Relaxed point defects in MgZn2Te3 (Imm2)

Each is one defect in a periodic cell, named by the atoms that it adds and removes. Nearby atoms may have rearranged, and its site needn't be the most stable one. Unless it was free, the lattice is the bulk crystal's, which may come from another functional.

Te in place of one Mg atom (Mg7Te25Zn16, charge +1, atomic moments summing to 0.6 μB), loosely relaxed in r2SCAN:
48
Lattice="8.7866 0 -6.2478 -8.7866 0 -6.2478 0 13.2298 0" pbc="T T T"
Zn -0.003 4.36 -12.436
Zn 0.001 8.868 -12.436
Te 0 6.614 -11.053
Te -0.007 2.371 -10.693
Te 0.005 10.86 -10.699
Mg -2.185 6.614 -9.368
Mg 2.185 6.614 -9.368
Zn -2.238 2.26 -9.28
Zn 2.226 2.259 -9.288
Zn -2.224 10.965 -9.289
Zn 2.234 10.965 -9.284
Te 2.229 -0.001 -7.907
Te -2.228 13.226 -7.906
Te -6.612 4.336 -7.732
Te 6.608 4.338 -7.735
Te -2.205 4.366 -7.718
Te 2.199 4.364 -7.721
Te -6.609 8.886 -7.732
Te -2.2 8.863 -7.721
Te 2.206 8.861 -7.718
Te 6.612 8.889 -7.733
Zn 4.402 4.415 -6.254
Zn -4.402 8.811 -6.254
Zn 4.408 8.809 -6.251
Mg 0 13.228 -6.264
Mg 4.377 -0.001 -6.168
Zn -4.407 4.415 -6.25
Zn -0.001 4.407 -6.242
Zn 0.001 8.821 -6.244
Mg -4.376 13.227 -6.168
Te -4.398 6.614 -4.788
Te 0 6.613 -4.799
Te 4.398 6.611 -4.788
Te -0.001 2.283 -4.66
Te 0.002 10.943 -4.661
Te -4.436 2.31 -4.64
Te 4.431 2.312 -4.641
Te -4.431 10.915 -4.642
Te 4.439 10.914 -4.642
Zn -2.208 2.372 -3.22
Zn 2.206 2.369 -3.218
Zn 2.21 10.846 -3.222
Zn -2.205 10.852 -3.221
Mg -2.187 6.614 -3.117
Mg 2.187 6.611 -3.116
Te -2.427 13.227 -1.968
Te 2.428 13.222 -1.969
Te 0.001 0.017 -0.446

Te in place of one Zn atom (Mg8Te25Zn15, charge +4), relaxed in r2SCAN:
48
Lattice="8.7866 0 -6.2478 -8.7866 0 -6.2478 0 13.2298 0" pbc="T T T"
Te -0.004 4.41 -12.476
Te -0.002 6.868 -10.961
Te -0.004 2.121 -10.782
Te 0 10.903 -10.813
Zn -2.253 10.962 -9.397
Zn 2.25 10.964 -9.394
Zn -2.343 2.217 -9.288
Zn 2.336 2.215 -9.292
Mg -2.325 6.647 -9.285
Mg 2.318 6.644 -9.284
Te -2.165 13.2 -7.989
Te 2.162 13.201 -7.988
Te -6.41 4.301 -7.853
Te 6.403 4.304 -7.855
Te -2.164 4.336 -7.765
Te 2.158 4.333 -7.766
Te -6.557 8.906 -7.752
Te 6.555 8.91 -7.751
Te -2.183 8.926 -7.736
Te 2.18 8.924 -7.737
Zn -4.376 8.894 -6.252
Zn 4.373 8.894 -6.254
Mg -4.333 13.2 -6.254
Mg -0.002 13.179 -6.255
Mg 4.33 13.201 -6.251
Zn -0.003 4.391 -6.179
Zn -0.001 8.894 -6.236
Zn -4.246 4.404 -6.131
Zn 4.242 4.404 -6.132
Te -4.401 6.641 -4.831
Te -0.003 6.633 -4.846
Te 4.396 6.643 -4.832
Te -0.002 2.252 -4.653
Te -4.357 2.28 -4.619
Te 4.352 2.281 -4.617
Te -4.369 10.955 -4.637
Te -0.001 10.954 -4.605
Te 4.365 10.953 -4.638
Zn -2.138 2.067 -3.168
Zn 2.134 2.065 -3.169
Mg 2.172 6.748 -3.205
Mg -2.178 6.753 -3.205
Zn -2.197 10.988 -3.138
Zn 2.195 10.983 -3.138
Te -2.241 13.196 -1.664
Te 2.238 13.193 -1.667
Zn 0 9.019 -0.175
Mg -0.002 13.052 -0.113

Te in place of one Zn atom (Mg8Te25Zn15, charge +2), relaxed in r2SCAN:
48
Lattice="8.7866 0 -6.2478 -8.7866 0 -6.2478 0 13.2298 0" pbc="T T T"
Te -0.004 6.844 -10.904
Te -0.001 10.954 -10.854
Te -0.003 2.101 -10.711
Zn -2.212 10.974 -9.377
Zn 2.21 10.975 -9.377
Zn -2.324 2.206 -9.283
Zn 2.317 2.207 -9.284
Mg -2.304 6.625 -9.293
Mg 2.296 6.623 -9.293
Te -6.328 4.337 -7.92
Te 6.323 4.338 -7.92
Te -2.191 13.198 -7.938
Te 2.189 13.198 -7.938
Te -6.582 8.906 -7.753
Te 6.58 8.909 -7.755
Te -2.16 4.33 -7.747
Te 2.155 4.329 -7.745
Te -2.201 8.903 -7.74
Te 2.199 8.903 -7.74
Zn -0.001 8.864 -6.253
Zn 4.393 8.89 -6.25
Mg -4.391 13.186 -6.265
Mg 4.387 13.186 -6.263
Zn -4.271 4.4 -6.169
Zn -0.003 4.379 -6.195
Zn 4.267 4.4 -6.168
Zn -4.394 8.89 -6.249
Mg -0.001 13.211 -6.245
Te -4.409 6.643 -4.837
Te -0.003 6.624 -4.829
Te 4.403 6.643 -4.836
Te -4.398 2.253 -4.66
Te 4.39 2.253 -4.658
Te -0.002 2.264 -4.628
Te 0 10.946 -4.627
Te -4.391 10.951 -4.62
Te 4.39 10.95 -4.62
Zn -2.199 2.128 -3.187
Zn 2.192 2.126 -3.184
Mg -2.201 6.719 -3.193
Mg 2.194 6.716 -3.192
Zn -2.191 10.994 -3.139
Zn 2.191 10.989 -3.139
Te -2.21 13.216 -1.694
Te 2.205 13.212 -1.694
Zn -0.001 8.978 -0.089
Mg -0.002 13.144 -0.068
Te -0.003 4.398 -0.007

Te in place of one Zn atom (Mg8Te25Zn15, charge +3, atomic moments summing to 0.6 μB), relaxed in r2SCAN:
48
Lattice="8.7866 0 -6.2478 -8.7866 0 -6.2478 0 13.2298 0" pbc="T T T"
Te -0.004 6.847 -10.968
Te -0.001 10.92 -10.835
Te -0.003 2.107 -10.74
Zn -2.24 10.964 -9.393
Zn 2.236 10.964 -9.39
Zn -2.339 2.209 -9.279
Zn 2.334 2.209 -9.281
Mg -2.31 6.637 -9.289
Mg 2.304 6.637 -9.29
Te -2.175 13.194 -7.966
Te 2.17 13.196 -7.965
Te -6.352 4.315 -7.884
Te 6.345 4.316 -7.884
Te -2.16 4.335 -7.758
Te 2.156 4.334 -7.759
Te -6.564 8.911 -7.759
Te 6.562 8.914 -7.759
Te -2.194 8.912 -7.74
Te 2.192 8.911 -7.74
Zn -4.383 8.896 -6.25
Zn 4.381 8.896 -6.251
Mg -4.356 13.199 -6.261
Mg -0.002 13.197 -6.251
Mg 4.352 13.2 -6.261
Zn -0.002 4.388 -6.184
Te 8.784 4.392 -6.247
Zn -0.001 8.897 -6.248
Zn -4.242 4.403 -6.133
Zn 4.237 4.402 -6.132
Te -4.402 6.648 -4.828
Te -0.003 6.638 -4.842
Te 4.398 6.647 -4.829
Te -4.369 2.264 -4.632
Te -0.002 2.259 -4.64
Te 4.365 2.263 -4.631
Te -4.377 10.959 -4.631
Te -0.001 10.957 -4.612
Te 4.373 10.959 -4.632
Zn -2.159 2.075 -3.172
Zn 2.155 2.075 -3.172
Mg -2.186 6.738 -3.197
Mg 2.18 6.736 -3.198
Zn -2.195 10.996 -3.14
Zn 2.193 10.994 -3.14
Te -2.225 13.198 -1.666
Te 2.222 13.197 -1.667
Zn 0 9.019 -0.163
Mg -0.001 13.089 -0.087

Te in place of one Zn atom (Mg8Te25Zn15, charge +1, atomic moments summing to 0.6 μB), relaxed in r2SCAN:
48
Lattice="8.7866 0 -6.2478 -8.7866 0 -6.2478 0 13.2298 0" pbc="T T T"
Zn -0.004 8.873 -12.485
Te -0.002 6.663 -11.04
Te -0.003 10.937 -10.845
Te -0.001 2.012 -10.573
Mg -2.199 6.633 -9.361
Mg 2.194 6.632 -9.361
Zn -2.198 10.986 -9.355
Zn 2.192 10.985 -9.354
Zn -2.319 2.206 -9.221
Zn 2.316 2.206 -9.22
Te -6.259 4.418 -7.985
Te 6.257 4.418 -7.985
Te -2.22 13.189 -7.879
Te 2.215 13.189 -7.879
Te -2.164 4.359 -7.731
Te 2.159 4.359 -7.731
Te -2.197 8.897 -7.741
Te 2.196 8.896 -7.743
Te -6.594 8.955 -7.727
Te 6.589 8.954 -7.728
Zn 0 8.874 -6.256
Mg 4.436 13.173 -6.251
Mg -0.002 0.01 -6.222
Zn -4.282 4.409 -6.165
Zn -0.003 4.384 -6.199
Zn 4.279 4.41 -6.168
Zn -4.392 8.89 -6.249
Zn 4.389 8.89 -6.249
Mg -4.44 13.172 -6.25
Te -0.002 6.643 -4.823
Te -4.42 6.655 -4.826
Te 4.416 6.655 -4.827
Te -4.449 2.245 -4.675
Te 4.445 2.246 -4.676
Te -0.003 2.292 -4.604
Te -4.4 10.95 -4.594
Te -0.002 10.959 -4.624
Te 4.394 10.951 -4.596
Zn -2.258 2.203 -3.2
Zn 2.253 2.203 -3.201
Mg -2.207 6.795 -3.194
Mg 2.203 6.795 -3.194
Zn -2.188 11.025 -3.124
Zn 2.183 11.025 -3.123
Te -2.184 0.04 -1.704
Te 2.18 0.04 -1.704
Te -0.002 3.843 -0.379
Mg -0.002 13.178 -0.005

Mg in place of one Te atom (Mg9Te23Zn16, charge +2), loosely relaxed in r2SCAN:
48
Lattice="8.7866 0 -6.2478 -8.7866 0 -6.2478 0 13.2298 0" pbc="T T T"
Te 0 6.622 -11.044
Te 0 10.923 -10.83
Mg 0 3.454 -9.941
Mg -2.237 6.712 -9.404
Mg 2.237 6.713 -9.404
Zn -2.242 10.959 -9.403
Zn 2.242 10.959 -9.403
Zn -2.578 2.204 -9.186
Zn 2.579 2.203 -9.186
Te -2.166 13.206 -7.972
Te 2.167 13.205 -7.972
Te -2.186 4.391 -7.782
Te 2.184 4.392 -7.783
Te -6.597 4.324 -7.738
Te 6.596 4.325 -7.738
Te -6.59 8.885 -7.739
Te -2.2 8.92 -7.74
Te 2.2 8.92 -7.74
Te 6.59 8.885 -7.739
Zn -4.394 8.862 -6.254
Zn 0 8.89 -6.252
Zn 4.394 8.862 -6.254
Mg -4.365 13.191 -6.251
Mg 4.365 13.19 -6.251
Mg 0 -0.001 -6.23
Zn -4.447 4.442 -6.208
Zn -0.001 4.405 -6.19
Zn 4.447 4.44 -6.208
Te -4.357 6.642 -4.814
Te 0 6.647 -4.833
Te 4.357 6.641 -4.815
Te -4.316 2.285 -4.688
Te 4.316 2.284 -4.688
Te 0 2.282 -4.64
Te -4.377 10.946 -4.638
Te 4.376 10.945 -4.637
Te 0 10.965 -4.62
Zn -2.153 2.241 -3.114
Zn 2.153 2.241 -3.114
Mg -2.167 6.621 -3.117
Mg 2.167 6.621 -3.117
Zn -2.197 10.963 -3.13
Zn 2.197 10.963 -3.129
Te -2.246 0.005 -1.711
Te 2.245 0.005 -1.711
Mg 0 12.854 -0.255
Zn -0.001 4.437 -0.057
Zn 0 8.878 -0.016

Mg in place of one Te atom (Mg9Te23Zn16, charge +4), relaxed in r2SCAN:
48
Lattice="8.7866 0 -6.2478 -8.7866 0 -6.2478 0 13.2298 0" pbc="T T T"
Te 0.002 6.523 -11.037
Te 0 10.862 -10.845
Mg -2.363 6.732 -9.407
Mg 2.367 6.732 -9.407
Zn -2.257 10.915 -9.443
Zn 2.257 10.915 -9.442
Mg 0.002 4.399 -9.316
Zn -2.85 2.086 -9.019
Zn 2.851 2.087 -9.017
Te -2.168 13.123 -7.974
Te 2.167 13.123 -7.977
Te -2.237 4.324 -7.79
Te 2.241 4.327 -7.791
Te -6.588 8.84 -7.796
Te 6.589 8.841 -7.797
Te -2.178 8.897 -7.763
Te 2.179 8.897 -7.763
Zn 0 8.838 -6.257
Zn -4.394 8.865 -6.338
Zn 4.395 8.865 -6.338
Mg -4.372 13.067 -6.279
Mg 4.369 13.067 -6.279
Mg 0 13.157 -6.253
Zn 0.003 4.333 -6.128
Zn -4.631 4.393 -6.063
Zn 4.64 4.395 -6.066
Te -4.339 6.642 -4.894
Te 0 6.587 -4.871
Te 4.344 6.641 -4.894
Te -4.306 2.188 -4.73
Te 0.001 2.201 -4.672
Te 4.307 2.19 -4.733
Te -4.374 10.864 -4.651
Te 4.372 10.865 -4.651
Te 0 10.912 -4.648
Zn -2.134 2.14 -3.177
Zn 2.135 2.139 -3.176
Mg -2.179 6.604 -3.192
Mg 2.182 6.603 -3.193
Zn -2.188 10.942 -3.184
Zn 2.187 10.941 -3.181
Te -2.266 13.184 -1.75
Te 2.262 13.184 -1.749
Te -2.24 4.271 -1.602
Te 2.247 4.272 -1.602
Zn 0.003 4.832 -0.536
Mg -0.001 12.623 -0.414
Zn 0 8.976 -0.151

Mg in place of one Te atom (Mg9Te23Zn16, charge -2), relaxed in r2SCAN:
48
Lattice="8.7866 0 -6.2478 -8.7866 0 -6.2478 0 13.2298 0" pbc="T T T"
Zn 0 9.052 -12.428
Zn -0.001 4.264 -12.21
Mg 0.001 0.668 -11.872
Te 0 6.806 -11.105
Te 0 11.151 -10.862
Zn -2.065 1.418 -10.274
Zn 2.065 1.416 -10.272
Mg 0.001 3.105 -9.929
Mg -2.167 6.595 -9.402
Mg 2.167 6.595 -9.402
Zn -2.136 10.999 -9.289
Zn 2.136 10.998 -9.289
Te -2.087 4.241 -7.917
Te 2.086 4.241 -7.917
Te -2.237 13.212 -7.881
Te 2.237 13.21 -7.88
Te -6.603 4.39 -7.716
Te 6.602 4.39 -7.716
Te -2.195 8.855 -7.724
Te 2.194 8.856 -7.723
Te -6.576 8.971 -7.728
Te 6.576 8.971 -7.728
Zn -4.323 4.329 -6.355
Zn 4.323 4.329 -6.354
Mg -4.428 0.014 -6.259
Mg 0 0.041 -6.259
Mg 4.428 0.013 -6.26
Zn 0 4.463 -6.286
Zn -4.383 8.883 -6.179
Zn -0.001 8.866 -6.191
Zn 4.383 8.883 -6.179
Te -4.368 6.58 -4.838
Te 0 6.64 -4.753
Te 4.367 6.58 -4.838
Te -4.24 2.286 -4.661
Te 4.24 2.286 -4.661
Te 0 2.335 -4.637
Te -4.413 10.996 -4.56
Te 0 11.005 -4.599
Te 4.413 10.996 -4.56
Zn -2.141 2.274 -3.068
Zn 2.141 2.274 -3.068
Mg -2.222 6.652 -3.075
Mg 2.221 6.652 -3.075
Zn -2.189 11.132 -3.047
Zn 2.189 11.132 -3.047
Te -2.053 0.106 -1.552
Te 2.054 0.106 -1.552

Mg in place of one Te atom (Mg9Te23Zn16, charge -4), relaxed in r2SCAN:
48
Lattice="8.7866 0 -6.2478 -8.7866 0 -6.2478 0 13.2298 0" pbc="T T T"
Zn 0.002 8.861 -12.192
Mg -0.007 0.753 -12.127
Te 0.003 6.396 -11.106
Te 0.001 11.183 -10.92
Zn -1.678 1.46 -10.134
Zn 1.673 1.457 -10.142
Mg 0 3.495 -10.137
Mg -2.127 6.54 -9.347
Mg 2.129 6.541 -9.345
Zn -2.101 11.022 -9.307
Zn 2.102 11.023 -9.307
Te -2.168 4.273 -7.765
Te 2.169 4.272 -7.765
Te -6.5 4.399 -7.844
Te 6.51 4.401 -7.839
Te -2.241 13.185 -7.828
Te 2.24 13.186 -7.829
Te -6.632 8.94 -7.736
Te -2.182 8.852 -7.745
Te 2.184 8.853 -7.744
Te 6.636 8.939 -7.739
Mg -4.49 0.055 -6.256
Mg 4.49 0.054 -6.257
Zn -4.339 4.344 -6.27
Zn 4.344 4.342 -6.274
Zn 0.001 4.409 -6.278
Zn -4.427 8.886 -6.255
Zn 4.432 8.885 -6.257
Mg 0 0.026 -6.234
Zn 0.001 8.846 -6.197
Te -4.442 6.648 -4.824
Te -0.001 6.628 -4.758
Te 4.444 6.647 -4.824
Te -4.44 2.272 -4.622
Te 0 2.308 -4.615
Te 4.439 2.272 -4.621
Te -4.461 10.983 -4.619
Te 0 10.965 -4.605
Te 4.463 10.981 -4.619
Zn -2.259 2.261 -3.173
Zn 2.259 2.254 -3.172
Mg -2.257 6.672 -3.122
Mg 2.256 6.674 -3.124
Zn -2.24 11.078 -3.096
Zn 2.241 11.078 -3.095
Te -2.101 0.047 -1.683
Te 2.1 0.045 -1.679
Zn 0.01 3.337 -0.296

Mg in place of one Te atom (Mg9Te23Zn16, charge +3, atomic moments summing to 0.3 μB), relaxed in r2SCAN:
48
Lattice="8.7866 0 -6.2478 -8.7866 0 -6.2478 0 13.2298 0" pbc="T T T"
Te 0.002 6.561 -11.013
Te 0 10.873 -10.838
Mg 0.002 3.921 -9.684
Mg -2.3 6.705 -9.4
Mg 2.303 6.705 -9.399
Zn -2.252 10.94 -9.42
Zn 2.252 10.94 -9.42
Zn -2.675 2.154 -9.121
Zn 2.675 2.155 -9.122
Te -2.167 13.167 -7.978
Te 2.167 13.168 -7.979
Te -6.567 4.273 -7.806
Te 6.571 4.273 -7.804
Te -2.192 4.359 -7.789
Te 2.196 4.359 -7.788
Te -6.593 8.843 -7.781
Te 6.595 8.844 -7.781
Te -2.18 8.9 -7.762
Te 2.181 8.9 -7.761
Zn -4.392 8.838 -6.32
Zn 0 8.838 -6.252
Zn 4.394 8.839 -6.321
Mg -4.371 13.124 -6.274
Mg 4.37 13.124 -6.275
Mg 0.001 13.175 -6.252
Zn -4.521 4.403 -6.157
Zn 0.001 4.353 -6.171
Zn 4.525 4.402 -6.157
Te -4.354 6.626 -4.861
Te 0.001 6.593 -4.857
Te 4.356 6.625 -4.862
Te -4.323 2.229 -4.717
Te 0.001 2.224 -4.673
Te 4.325 2.229 -4.717
Te -4.379 10.887 -4.661
Te 4.379 10.887 -4.661
Te 0.001 10.921 -4.645
Zn -2.145 2.166 -3.172
Zn 2.146 2.167 -3.173
Mg -2.173 6.591 -3.165
Mg 2.175 6.592 -3.166
Zn -2.195 10.94 -3.17
Zn 2.195 10.94 -3.169
Te -2.256 13.195 -1.745
Te 2.257 13.196 -1.745
Mg 0.001 12.699 -0.36
Zn 0.002 4.663 -0.31
Zn 0.001 8.899 -0.081

Mg in place of one Te atom (Mg9Te23Zn16, charge +1, atomic moments summing to 0.5 μB), relaxed in r2SCAN:
48
Lattice="8.7866 0 -6.2478 -8.7866 0 -6.2478 0 13.2298 0" pbc="T T T"
Zn 0 8.884 -12.493
Te 0.001 6.609 -11.006
Te -0.001 10.917 -10.794
Mg 0.002 2.933 -10.481
Zn -2.327 2.209 -9.441
Zn 2.333 2.214 -9.437
Mg -2.234 6.622 -9.321
Mg 2.237 6.624 -9.322
Zn -2.237 11.001 -9.333
Zn 2.234 11.004 -9.331
Te -2.192 0.022 -7.963
Te 2.186 0.025 -7.964
Te -2.199 4.318 -7.756
Te 2.207 4.321 -7.752
Te -6.526 4.329 -7.749
Te 6.527 4.328 -7.748
Te -6.589 8.898 -7.723
Te -2.185 8.903 -7.721
Te 2.184 8.904 -7.72
Te 6.588 8.898 -7.723
Mg -0.002 0.001 -6.266
Zn -4.343 4.407 -6.169
Zn 0.002 4.398 -6.244
Zn 4.35 4.407 -6.16
Zn -4.382 8.888 -6.232
Zn -0.001 8.865 -6.187
Zn 4.381 8.888 -6.231
Mg -4.346 13.219 -6.23
Mg 4.341 13.218 -6.233
Te 0 6.607 -4.789
Te -4.397 6.65 -4.801
Te 4.4 6.652 -4.798
Te -4.282 2.269 -4.636
Te 0 2.278 -4.644
Te 4.284 2.265 -4.632
Te -4.374 10.965 -4.594
Te -0.001 10.984 -4.6
Te 4.369 10.966 -4.595
Zn -2.126 2.216 -3.118
Zn 2.126 2.216 -3.116
Mg -2.207 6.639 -3.124
Mg 2.208 6.64 -3.125
Zn -2.181 11.009 -3.083
Zn 2.178 11.01 -3.08
Te -2.217 0.027 -1.636
Te 2.211 0.027 -1.632
Zn 0 4.813 -0.38
Mg -0.004 12.998 -0.072

Mg in place of one Te atom (Mg9Te23Zn16, charge -1, atomic moments summing to 0.4 μB), relaxed in r2SCAN:
48
Lattice="8.7866 0 -6.2478 -8.7866 0 -6.2478 0 13.2298 0" pbc="T T T"
Zn 0 9.039 -12.479
Zn -0.001 4.514 -12.446
Mg 0 0.618 -11.833
Te 0 6.784 -11.043
Te 0 11.106 -10.848
Zn -2.105 1.606 -10.217
Zn 2.105 1.602 -10.216
Mg 0.001 3.183 -9.99
Mg -2.212 6.601 -9.357
Mg 2.212 6.601 -9.358
Zn -2.162 10.993 -9.31
Zn 2.162 10.992 -9.31
Te -2.222 0.003 -7.953
Te 2.223 0.001 -7.951
Te -2.092 4.221 -7.93
Te 2.091 4.22 -7.93
Te -6.582 4.357 -7.706
Te 6.582 4.357 -7.706
Te -6.576 8.938 -7.714
Te -2.196 8.87 -7.718
Te 2.196 8.87 -7.717
Te 6.575 8.938 -7.714
Mg 0 0.03 -6.296
Zn -4.299 4.33 -6.308
Zn 4.298 4.33 -6.308
Zn -0.001 4.435 -6.286
Mg -4.385 13.219 -6.286
Mg 4.386 13.219 -6.285
Zn -4.378 8.886 -6.172
Zn 0 8.868 -6.185
Zn 4.377 8.886 -6.172
Te -4.362 6.579 -4.83
Te 0 6.62 -4.766
Te 4.362 6.579 -4.829
Te -4.192 2.257 -4.667
Te 4.191 2.257 -4.667
Te 0 2.306 -4.64
Te -4.38 10.992 -4.558
Te 0 11.009 -4.603
Te 4.379 10.992 -4.558
Mg -2.206 6.643 -3.08
Mg 2.205 6.643 -3.079
Zn -2.106 2.209 -3.046
Zn 2.106 2.209 -3.046
Zn -2.165 11.102 -3.027
Zn 2.165 11.102 -3.027
Te -2.052 0.072 -1.506
Te 2.052 0.072 -1.506

Mg in place of one Te atom (Mg9Te23Zn16, charge -3, atomic moments summing to 0.4 μB), relaxed in r2SCAN:
48
Lattice="8.7866 0 -6.2478 -8.7866 0 -6.2478 0 13.2298 0" pbc="T T T"
Zn 0 8.91 -12.276
Mg 0.001 0.953 -11.964
Te 0.001 6.496 -11.151
Te 0.001 11.184 -10.931
Zn -1.911 1.451 -10.113
Zn 1.913 1.452 -10.113
Mg 0.001 3.294 -10.008
Mg -2.141 6.543 -9.399
Mg 2.143 6.543 -9.399
Zn -2.107 10.97 -9.346
Zn 2.109 10.969 -9.345
Te -2.143 4.234 -7.857
Te 2.145 4.234 -7.857
Te -2.254 13.134 -7.853
Te 2.255 13.135 -7.853
Te -6.533 4.387 -7.831
Te 6.536 4.386 -7.832
Te -2.181 8.828 -7.767
Te 2.182 8.827 -7.768
Te -6.61 8.937 -7.728
Te 6.611 8.937 -7.728
Mg -4.481 0.01 -6.265
Mg 0.001 0.008 -6.268
Mg 4.482 0.01 -6.265
Zn -4.343 4.338 -6.313
Zn 4.346 4.338 -6.313
Zn 0.001 4.404 -6.308
Zn 0.001 8.834 -6.226
Zn -4.395 8.889 -6.248
Zn 4.395 8.889 -6.248
Te -4.413 6.621 -4.851
Te 4.415 6.622 -4.851
Te 0.001 6.614 -4.783
Te -4.337 2.261 -4.657
Te 4.339 2.261 -4.657
Te 0.001 2.296 -4.647
Te -4.418 10.971 -4.59
Te 0 10.958 -4.618
Te 4.419 10.971 -4.59
Zn -2.205 2.229 -3.135
Zn 2.207 2.229 -3.135
Mg -2.241 6.67 -3.127
Mg 2.243 6.67 -3.127
Zn -2.194 11.095 -3.056
Zn 2.194 11.095 -3.056
Te -2.05 0.073 -1.606
Te 2.052 0.073 -1.607
Zn 0.001 3.79 -0.053

Zn in place of one Te atom (Mg8Te23Zn17, charge +2), relaxed in r2SCAN:
48
Lattice="8.7866 0 -6.2478 -8.7866 0 -6.2478 0 13.2298 0" pbc="T T T"
Te 0 6.613 -11.03
Te -0.001 10.871 -10.835
Zn 0.02 3.112 -10.266
Mg -2.248 6.672 -9.407
Mg 2.248 6.676 -9.407
Zn -2.249 10.955 -9.404
Zn 2.248 10.956 -9.405
Zn -2.555 2.237 -9.167
Zn 2.54 2.245 -9.175
Te -2.152 13.212 -7.998
Te 2.153 13.217 -8.002
Te -2.176 4.387 -7.777
Te 2.186 4.394 -7.775
Te -6.584 8.858 -7.757
Te -2.196 8.898 -7.756
Te 2.197 8.9 -7.755
Te 6.585 8.858 -7.757
Te -6.578 4.28 -7.74
Te 6.582 4.28 -7.74
Zn -4.385 8.831 -6.265
Zn 4.386 8.831 -6.264
Zn 0 8.859 -6.255
Mg -4.345 13.181 -6.265
Mg 4.346 13.181 -6.269
Zn -4.39 4.404 -6.233
Zn 0.006 4.395 -6.217
Zn 4.398 4.406 -6.232
Mg 0.002 13.212 -6.245
Te -4.357 6.609 -4.829
Te -0.001 6.619 -4.831
Te 4.356 6.609 -4.827
Te -4.347 2.265 -4.687
Te -0.001 2.269 -4.666
Te 4.345 2.264 -4.689
Te -4.376 10.926 -4.656
Te 4.376 10.927 -4.657
Te 0 10.948 -4.626
Zn -2.154 2.215 -3.154
Zn 2.152 2.216 -3.157
Mg -2.174 6.588 -3.126
Mg 2.172 6.588 -3.127
Zn -2.206 10.951 -3.135
Zn 2.207 10.95 -3.136
Te -2.261 13.226 -1.727
Te 2.264 13.226 -1.729
Mg 0.002 12.658 -0.376
Zn 0.002 4.604 -0.159
Zn 0 8.825 -0.039

Zn in place of one Te atom (Mg8Te23Zn17, charge +4), relaxed in r2SCAN:
48
Lattice="8.7866 0 -6.2478 -8.7866 0 -6.2478 0 13.2298 0" pbc="T T T"
Te 0.004 6.522 -11.031
Te -0.001 10.894 -10.84
Mg -2.382 6.713 -9.427
Mg 2.392 6.714 -9.428
Zn -2.264 10.902 -9.443
Zn 2.258 10.903 -9.437
Zn -2.79 2.082 -9.07
Zn 2.797 2.082 -9.079
Zn 0.009 4.799 -9.07
Te -2.179 13.114 -7.983
Te 2.173 13.12 -7.988
Te -2.204 4.306 -7.814
Te 2.22 4.305 -7.813
Te -6.588 8.821 -7.793
Te 6.586 8.822 -7.794
Te -2.179 8.877 -7.78
Te 2.177 8.875 -7.778
Zn -0.002 8.826 -6.275
Zn -4.389 8.862 -6.346
Zn 4.388 8.865 -6.345
Mg -4.378 13.057 -6.285
Mg -0.002 13.144 -6.278
Mg 4.371 13.059 -6.288
Zn 0.008 4.312 -6.1
Zn -4.656 4.39 -6.059
Zn 4.669 4.393 -6.048
Te -4.318 6.635 -4.906
Te 0.003 6.583 -4.877
Te 4.326 6.639 -4.903
Te -4.299 2.179 -4.747
Te 0.003 2.172 -4.671
Te 4.306 2.18 -4.742
Te -4.371 10.854 -4.651
Te -0.004 10.895 -4.662
Te 4.361 10.857 -4.651
Zn -2.139 2.129 -3.179
Zn 2.143 2.128 -3.178
Mg -2.165 6.587 -3.189
Mg 2.172 6.587 -3.189
Zn -2.18 10.919 -3.183
Zn 2.169 10.92 -3.178
Te -2.262 13.168 -1.758
Te 2.257 13.169 -1.754
Te -2.234 4.26 -1.6
Te 2.237 4.26 -1.599
Zn 0 4.774 -0.478
Mg -0.003 12.697 -0.377
Zn -0.001 9.053 -0.172

Zn in place of one Te atom (Mg8Te23Zn17, charge -2), relaxed in r2SCAN:
48
Lattice="8.7866 0 -6.2478 -8.7866 0 -6.2478 0 13.2298 0" pbc="T T T"
Zn 0.001 4.543 -12.317
Mg -0.001 0.405 -11.819
Te 0 6.873 -11.064
Zn 0.007 2.807 -10.767
Te 0.002 11.033 -10.815
Zn -2.039 1.765 -10.031
Zn 2.045 1.755 -10.025
Mg -2.178 6.51 -9.389
Mg 2.179 6.508 -9.39
Zn -2.188 10.944 -9.295
Zn 2.19 10.943 -9.293
Te -2.146 4.144 -7.947
Te 2.145 4.142 -7.948
Te -2.231 13.182 -7.936
Te 2.233 13.179 -7.933
Te -6.576 8.938 -7.762
Te 6.578 8.936 -7.76
Te -6.587 4.398 -7.735
Te 6.588 4.398 -7.734
Te -2.208 8.805 -7.732
Te 2.211 8.802 -7.732
Zn -4.289 4.315 -6.354
Zn 0 4.338 -6.39
Zn 4.288 4.316 -6.355
Mg -4.406 0.003 -6.268
Mg -0.001 0.01 -6.294
Mg 4.408 0.003 -6.267
Zn -4.39 8.845 -6.186
Zn 0.002 8.821 -6.213
Zn 4.391 8.845 -6.186
Te -4.386 6.563 -4.84
Te 0.001 6.555 -4.833
Te 4.387 6.564 -4.84
Te -4.239 2.252 -4.653
Te 4.241 2.253 -4.654
Te 0 2.282 -4.641
Te -4.392 10.972 -4.586
Te 0 10.974 -4.619
Te 4.394 10.972 -4.586
Zn 2.135 2.244 -3.051
Mg -2.208 6.621 -3.134
Mg 2.209 6.621 -3.134
Zn -2.185 11.115 -3.05
Zn 2.185 11.117 -3.052
Zn -2.134 2.245 -3.049
Te -2.054 0.069 -1.523
Te 2.055 0.07 -1.523
Zn 0.002 9.033 -0.02
